Relaxed structures: Pnnm OsAs2(010) on F-43m GaAs(110)

4 cells of OsAs2(010) on 3 of GaAs(110), with [100] along [001]; the film is strained by +4.4% and −1.0% in the plane and −0.9% along its normal. The learned potential PET-MAD placed the film on the substrate, for up to three pairs of terminations. DFT then relaxed up to 6 Å on each side of the interface, with the rest of the substrate held and the rest of the film rigid, and the same atoms of each slab alone.

The interface (100 As, 36 Ga and 32 Os atoms), relaxed in r2SCAN+rVV10:
168
Lattice="0 5.6497 0 -11.9848 0 0 0 0 60.48" pbc="T T F"
As -7.998 1.229 6.721
As -4.003 1.229 6.721
As -0.008 1.229 6.721
Ga -9.995 2.421 7.39
Ga -6 2.421 7.39
Ga -2.005 2.421 7.39
Ga -7.991 0.015 8.874
Ga -3.996 0.015 8.874
Ga -0.001 0.015 8.874
As -9.99 4.246 8.974
As -5.995 4.246 8.974
As -2 4.246 8.974
As -7.991 1.387 10.94
As -3.996 1.387 10.94
As -0.001 1.387 10.94
Ga -9.987 2.811 10.972
Ga -5.992 2.811 10.972
Ga -1.998 2.811 10.972
Ga -7.99 0 12.954
Ga -3.995 0 12.954
Ga 0 0 12.954
As -9.987 4.237 12.954
As -5.992 4.237 12.954
As -1.997 4.237 12.954
As -7.99 1.412 14.951
As -3.995 1.412 14.951
As 0 1.412 14.951
Ga -9.987 2.825 14.951
Ga -5.992 2.825 14.951
Ga -1.997 2.825 14.951
Ga -7.99 0 16.948
Ga -3.995 0 16.948
Ga 0 0 16.948
As -9.987 4.237 16.948
As -5.992 4.237 16.948
As -1.997 4.237 16.948
As -7.99 1.412 18.946
As -3.995 1.412 18.946
As 0 1.412 18.946
Ga -9.987 2.825 18.946
Ga -5.992 2.825 18.946
Ga -1.997 2.825 18.946
Ga -7.99 0 20.943
Ga -3.995 0 20.943
Ga 0 0 20.943
As -9.987 4.237 20.943
As -5.992 4.237 20.943
As -1.997 4.237 20.943
As -7.99 1.412 22.941
As -3.995 1.412 22.941
As 0 1.412 22.941
Ga -9.987 2.825 22.941
Ga -5.992 2.825 22.941
Ga -1.997 2.825 22.941
Ga -11.98 0 24.94
As -5.979 4.245 24.931
Ga -8 5.606 24.88
Ga -3.96 5.613 24.889
As -10.002 4.205 24.983
As -1.966 4.198 24.993
As -7.953 1.441 26.788
As -3.995 1.441 26.809
Ga -5.976 2.85 26.939
As -11.968 1.369 26.976
Ga -9.957 2.798 27.029
Ga -1.991 2.803 27.059
Ga -7.867 5.644 28.675
Ga -4.079 5.645 28.702
Ga -11.907 5.483 28.898
As -5.979 4.156 29.003
As -9.768 4.156 29.077
As -2.14 4.179 29.112
As -10.657 1.425 30.716
As -7.603 1.421 30.68
As -4.439 1.428 30.696
As -1.46 1.45 30.681
Os -6.029 3.187 31.39
Os -9.124 3.203 31.456
Os -2.948 3.234 31.492
Os -0.055 3.266 31.647
As -7.553 5.074 32.249
As -10.534 5.128 32.317
As -4.512 5.083 32.26
As -1.538 5.155 32.314
As -9.014 2.297 33.706
As -6.035 2.282 33.673
As -3.055 2.309 33.72
As -0.04 2.325 33.791
Os -7.527 0.433 34.519
Os -4.544 0.437 34.524
Os -10.51 0.461 34.552
Os -1.555 0.47 34.554
As -6.034 4.246 35.324
As -9.025 4.257 35.341
As -3.041 4.265 35.348
As -0.043 4.302 35.374
As -10.529 1.434 36.791
As -7.533 1.434 36.791
As -4.536 1.434 36.791
As -1.54 1.434 36.791
Os -9.031 3.281 37.6
Os -6.035 3.281 37.6
Os -3.039 3.281 37.6
Os -0.042 3.281 37.6
As -10.529 5.128 38.409
As -7.532 5.128 38.409
As -4.536 5.128 38.409
As -1.54 5.128 38.409
As -9.03 2.302 39.86
As -6.034 2.302 39.86
As -3.038 2.302 39.86
As -0.042 2.302 39.86
Os -10.529 0.456 40.67
Os -7.532 0.456 40.67
Os -4.536 0.456 40.67
Os -1.54 0.456 40.67
As -9.031 4.259 41.479
As -6.035 4.259 41.479
As -3.038 4.259 41.479
As -0.042 4.259 41.479
As -10.529 1.434 42.929
As -7.533 1.434 42.929
As -4.536 1.434 42.929
As -1.54 1.434 42.929
Os -9.031 3.281 43.738
Os -6.035 3.281 43.738
Os -3.039 3.281 43.738
Os -0.042 3.281 43.738
As -10.529 5.128 44.548
As -7.532 5.128 44.548
As -4.536 5.128 44.548
As -1.54 5.128 44.548
As -9.03 2.302 45.998
As -6.034 2.302 45.998
As -3.038 2.302 45.998
As -0.042 2.302 45.998
Os -10.529 0.456 46.808
Os -7.532 0.456 46.808
Os -4.536 0.456 46.808
Os -1.54 0.456 46.808
As -9.031 4.259 47.617
As -6.035 4.259 47.617
As -3.038 4.259 47.617
As -0.042 4.259 47.617
As -10.529 1.469 49.046
As -7.533 1.469 49.046
As -4.537 1.469 49.046
As -1.541 1.469 49.046
Os -9.032 3.274 49.864
Os -6.035 3.274 49.864
Os -3.039 3.274 49.864
Os -0.043 3.274 49.864
As -10.528 5.135 50.645
As -7.532 5.135 50.645
As -4.535 5.135 50.645
As -1.539 5.135 50.645
As -9.027 2.265 52.153
As -6.031 2.265 52.153
As -3.035 2.265 52.153
As -0.038 2.265 52.153
Os -10.531 0.371 52.809
Os -7.534 0.371 52.809
Os -4.538 0.371 52.809
Os -1.542 0.371 52.809
As -9.031 4.316 53.785
As -6.035 4.316 53.785
As -3.039 4.316 53.785
As -0.042 4.316 53.785

The strained slab of Pnnm OsAs2(010) alone (64 As and 32 Os atoms), relaxed in r2SCAN+rVV10:
96
Lattice="0 5.6497 0 -11.9848 0 0 0 0 38.4" pbc="T T F"
As -10.509 1.49 7.594
As -7.513 1.49 7.594
As -4.516 1.49 7.594
As -1.52 1.49 7.594
Os -9.01 3.194 8.607
Os -6.014 3.194 8.607
Os -3.018 3.194 8.607
Os -0.022 3.194 8.607
As -10.509 5.116 9.235
As -7.512 5.116 9.235
As -4.516 5.116 9.235
As -1.52 5.116 9.235
As -9.01 2.278 10.742
As -6.014 2.278 10.742
As -3.018 2.278 10.742
As -0.022 2.278 10.742
Os -10.508 0.432 11.532
Os -7.512 0.432 11.532
Os -4.516 0.432 11.532
Os -1.52 0.432 11.532
As -9.01 4.26 12.348
As -6.014 4.26 12.348
As -3.018 4.26 12.348
As -0.022 4.26 12.348
As -10.51 1.407 13.788
As -7.514 1.407 13.788
As -4.518 1.407 13.788
As -1.521 1.407 13.788
Os -9.012 3.255 14.597
Os -6.016 3.255 14.597
Os -3.02 3.255 14.597
Os -0.023 3.255 14.597
As -10.51 5.101 15.406
As -7.514 5.101 15.406
As -4.517 5.101 15.406
As -1.521 5.101 15.406
As -9.011 2.276 16.857
As -6.015 2.276 16.857
As -3.019 2.276 16.857
As -0.023 2.276 16.857
Os -10.51 0.429 17.667
Os -7.513 0.429 17.667
Os -4.517 0.429 17.667
Os -1.521 0.429 17.667
As -9.012 4.233 18.476
As -6.016 4.233 18.476
As -3.02 4.233 18.476
As -0.023 4.233 18.476
As -10.51 1.407 19.927
As -7.514 1.407 19.927
As -4.518 1.407 19.927
As -1.521 1.407 19.927
Os -9.012 3.255 20.735
Os -6.016 3.255 20.735
Os -3.02 3.255 20.735
Os -0.023 3.255 20.735
As -10.51 5.101 21.545
As -7.514 5.101 21.545
As -4.517 5.101 21.545
As -1.521 5.101 21.545
As -9.011 2.276 22.995
As -6.015 2.276 22.995
As -3.019 2.276 22.995
As -0.023 2.276 22.995
Os -10.51 0.429 23.805
Os -7.513 0.429 23.805
Os -4.517 0.429 23.805
Os -1.521 0.429 23.805
As -9.012 4.233 24.615
As -6.016 4.233 24.615
As -3.02 4.233 24.615
As -0.023 4.233 24.615
As -10.51 1.443 26.043
As -7.514 1.443 26.043
As -4.518 1.443 26.043
As -1.522 1.443 26.043
Os -9.013 3.247 26.861
Os -6.017 3.247 26.861
Os -3.02 3.247 26.861
Os -0.024 3.247 26.861
As -10.509 5.109 27.642
As -7.513 5.109 27.642
As -4.517 5.109 27.642
As -1.52 5.109 27.642
As -9.008 2.239 29.15
As -6.012 2.239 29.15
As -3.016 2.239 29.15
As -0.019 2.239 29.15
Os -10.512 0.345 29.806
Os -7.516 0.345 29.806
Os -4.519 0.345 29.806
Os -1.523 0.345 29.806
As -9.012 4.29 30.782
As -6.016 4.29 30.782
As -3.02 4.29 30.782
As -0.023 4.29 30.782
